WGaI6 (F-43m)

This crystal was modelled from WTlCl6 (R3m; itself a constructed crystal) by replacing Tl by Ga, then replacing Cl by I.

Method
Structure relaxed by r2SCAN in our DFT code. Relaxed separately: the hybrid HSE06 (our DFT code), PBEsol (GPAW) and PBEsol+SOC (our DFT code).

Computing times, on virtual CPUs of a shared AMD EPYC server
Method | k-points | One run
r2SCAN (our DFT code) | 7×7×7 | 93 s on 1 CPU
r2SCAN (VASP) | 7×7×7 | not given
PBEsol (GPAW) | 7×7×7 | not given
PBEsol+SOC (our DFT code) | 7×7×7 | 50 s on 2 CPUs
r2SCAN+SOC (our DFT code) | 7×7×7 | 91 s on 2 CPUs
HSE06 (our DFT code) | 6×6×6 | 75 s on 12 CPUs
One run is the wall time to compute the 8-atom cell from scratch, at fixed geometry with those k-points, plus any analysis of its bands, orbitals and charges, which differs between methods.

A machine-learned potential finds that this structure, once disturbed, distorts and gains at least 103 meV per atom. The formation energy's elemental references include the I2 molecule. HSE06 tends to make a metal's bands too wide and its moments too large, so a GGA is often nearer to measurement. The density of states is a broadened average over interpolated bands, and can be 20% or more from the value at the Fermi level itself.

Properties
Method | Formation energy (eV/atom) | Volume per atom (Å³) | Density of states at E_F (states/eV per atom) | Highest phonon at Γ (cm⁻¹)
r2SCAN | −0.220 | 42.70 | 0.93 | n/a
HSE06 | −0.112 | 42.86 | 0.84 | 173
PBEsol | −0.244 | 39.21 | 0.78 | n/a
PBEsol+SOC | −0.235 | 39.24 | 0.78 | n/a

It has no band gap in r2SCAN, and the states at the Fermi level are mainly W d and I p. It has none in HSE06 either. The hybrid HSE06 in the program VASP has no result, as it failed a test of convergence.

Stability
At 0 K, HSE06 finds it unstable, with imaginary vibration at the zone centre (down to 62i cm⁻¹).

Structure
The crystal is cubic (F-43m). Its primitive cell in POSCAR format:
WGaI6
1.0
3.9234 2.2652 6.4068
-3.9234 2.2652 6.4068
0 -4.5303 6.4068
I W Ga
6 1 1
Direct
0.4801 0.9918 0.4801
0.4801 0.4801 0.9918
0.9918 0.4801 0.4801
0.9918 0.4801 0.9918
0.9918 0.9918 0.4801
0.4801 0.9918 0.9918
0.236 0.236 0.236
0.986 0.986 0.986